Relaxed structures from a DFT study of CHCHCHC adsorbed on Al-terminated γ-TiAl(110)

They can include metastable forms and reference structures, such as a clean host or a free molecule. Learned potentials proposed many of the starting structures, and made any amorphous part.

A slab (Al48C4H3Ti36), relaxed in rev-vdW-DF2 with the first 48 atoms held:
91
Lattice="12.1905 0 0 -4.0635 11.2331 0 0 0 25" pbc="T T F"
Al 0 1.404 6
Al 4.064 1.404 6
Al 8.127 1.404 6
Al 0 4.212 6
Al 4.064 4.212 6
Al 8.127 4.212 6
Al 0 7.021 6
Al 4.064 7.021 6
Al 8.127 7.021 6
Al 0 9.829 6
Al 4.064 9.829 6
Al 8.127 9.829 6
Ti 2.032 0 7.404
Ti 6.095 0 7.404
Ti 10.159 0 7.404
Ti 2.032 2.808 7.404
Ti 6.095 2.808 7.404
Ti 10.159 2.808 7.404
Ti -2.032 5.617 7.404
Ti 2.032 5.617 7.404
Ti 6.095 5.617 7.404
Ti -2.032 8.425 7.404
Ti 2.032 8.425 7.404
Ti 6.095 8.425 7.404
Al 0 1.404 8.808
Al 4.064 1.404 8.808
Al 8.127 1.404 8.808
Al 0 4.212 8.808
Al 4.064 4.212 8.808
Al 8.127 4.212 8.808
Al 0 7.021 8.808
Al 4.064 7.021 8.808
Al 8.127 7.021 8.808
Al 0 9.829 8.808
Al 4.064 9.829 8.808
Al 8.127 9.829 8.808
Ti 2.032 0 10.212
Ti 6.095 0 10.212
Ti 10.159 0 10.212
Ti 2.032 2.808 10.212
Ti 6.095 2.808 10.212
Ti 10.159 2.808 10.212
Ti -2.032 5.617 10.212
Ti 2.032 5.617 10.212
Ti 6.095 5.617 10.212
Ti -2.032 8.425 10.212
Ti 2.032 8.425 10.212
Ti 6.095 8.425 10.212
Al 4.061 1.406 11.627
Al 8.131 1.393 11.63
Al -0.001 4.194 11.648
Al 4.057 4.232 11.628
Al 8.134 4.224 11.627
Al 0 7.011 11.628
Al 4.061 7.026 11.639
Al 8.13 7.018 11.631
Al 0.006 9.839 11.626
Al 4.058 9.824 11.64
Al 8.126 9.834 11.638
Al -0.001 1.406 11.65
Ti 6.098 2.872 12.996
Ti -2.014 8.428 13.01
Ti 1.988 8.44 13.038
Ti 2.064 0.007 13.058
Ti 6.087 0.062 13.144
Ti 2.073 2.796 13.091
Ti 10.116 2.783 13.092
Ti 2.032 5.613 13.061
Ti 6.104 5.617 13.104
Ti 10.149 5.602 13.056
Ti 6.123 8.398 13.07
Ti 6.072 11.216 13.074
Al 3.985 7.055 14.345
Al 4.082 9.786 14.348
Al 8.147 9.838 14.349
Al 0.002 1.398 14.359
Al 4.02 1.383 14.427
Al 8.168 1.366 14.424
Al -0.003 4.188 14.356
Al 3.969 4.205 14.4
Al 8.224 4.193 14.404
Al -0.007 7.003 14.35
Al 8.213 7.052 14.355
Al -0.039 9.802 14.356
C 6.094 1.391 14.706
C 6.096 4.186 14.91
H 6.098 5.279 15.207
C 6.089 2.003 16.027
C 6.091 3.39 16.133
H 6.088 1.384 16.934
H 6.088 3.874 17.116

A slab (Al48C4H3Ti36), relaxed in rev-vdW-DF2 with the first 48 atoms held:
91
Lattice="12.1905 0 0 -4.0635 11.2331 0 0 0 25" pbc="T T F"
Al 0 1.404 6
Al 4.064 1.404 6
Al 8.127 1.404 6
Al 0 4.212 6
Al 4.064 4.212 6
Al 8.127 4.212 6
Al 0 7.021 6
Al 4.064 7.021 6
Al 8.127 7.021 6
Al 0 9.829 6
Al 4.064 9.829 6
Al 8.127 9.829 6
Ti 2.032 0 7.404
Ti 6.095 0 7.404
Ti 10.159 0 7.404
Ti 2.032 2.808 7.404
Ti 6.095 2.808 7.404
Ti 10.159 2.808 7.404
Ti -2.032 5.617 7.404
Ti 2.032 5.617 7.404
Ti 6.095 5.617 7.404
Ti -2.032 8.425 7.404
Ti 2.032 8.425 7.404
Ti 6.095 8.425 7.404
Al 0 1.404 8.808
Al 4.064 1.404 8.808
Al 8.127 1.404 8.808
Al 0 4.212 8.808
Al 4.064 4.212 8.808
Al 8.127 4.212 8.808
Al 0 7.021 8.808
Al 4.064 7.021 8.808
Al 8.127 7.021 8.808
Al 0 9.829 8.808
Al 4.064 9.829 8.808
Al 8.127 9.829 8.808
Ti 2.032 0 10.212
Ti 6.095 0 10.212
Ti 10.159 0 10.212
Ti 2.032 2.808 10.212
Ti 6.095 2.808 10.212
Ti 10.159 2.808 10.212
Ti -2.032 5.617 10.212
Ti 2.032 5.617 10.212
Ti 6.095 5.617 10.212
Ti -2.032 8.425 10.212
Ti 2.032 8.425 10.212
Ti 6.095 8.425 10.212
Al -0.009 1.398 11.602
Al 4.069 1.399 11.65
Al 8.13 1.401 11.615
Al -0.008 4.202 11.603
Al 8.117 4.245 11.65
Al 0.015 7.03 11.633
Al 0.013 9.829 11.638
Al 4.059 9.811 11.636
Al 8.133 9.811 11.612
Al 4.062 4.214 11.661
Al 4.071 7.003 11.662
Al 8.119 6.989 11.653
Ti 1.957 2.757 13.025
Ti 6.171 2.795 13.034
Ti 10.144 2.823 12.993
Ti 6.134 8.428 13.001
Ti -2.095 11.215 13.026
Ti 2.074 11.211 13.041
Ti 6.128 11.232 12.987
Ti 1.972 5.549 13.065
Ti -1.935 5.625 13.062
Ti -2.026 8.414 13.051
Ti 2.027 8.367 13.182
Ti 5.922 5.596 13.32
Al 4.073 1.326 14.337
Al 8.166 1.422 14.35
Al -0.058 4.151 14.333
Al 8.18 4.235 14.342
Al 8.159 6.997 14.344
Al 8.113 9.806 14.347
Al -0.044 9.866 14.337
Al 4.157 9.938 14.343
Al -0.03 1.387 14.351
Al 4.015 3.943 14.387
Al -0.058 7.062 14.43
Al 4.156 7.329 14.451
C 2.077 6.949 14.725
C 4.757 5.615 15.379
C 2.255 5.898 15.675
H 5.655 5.475 15.991
C 3.529 5.394 16.107
H 1.41 5.537 16.278
H 3.559 4.914 17.095
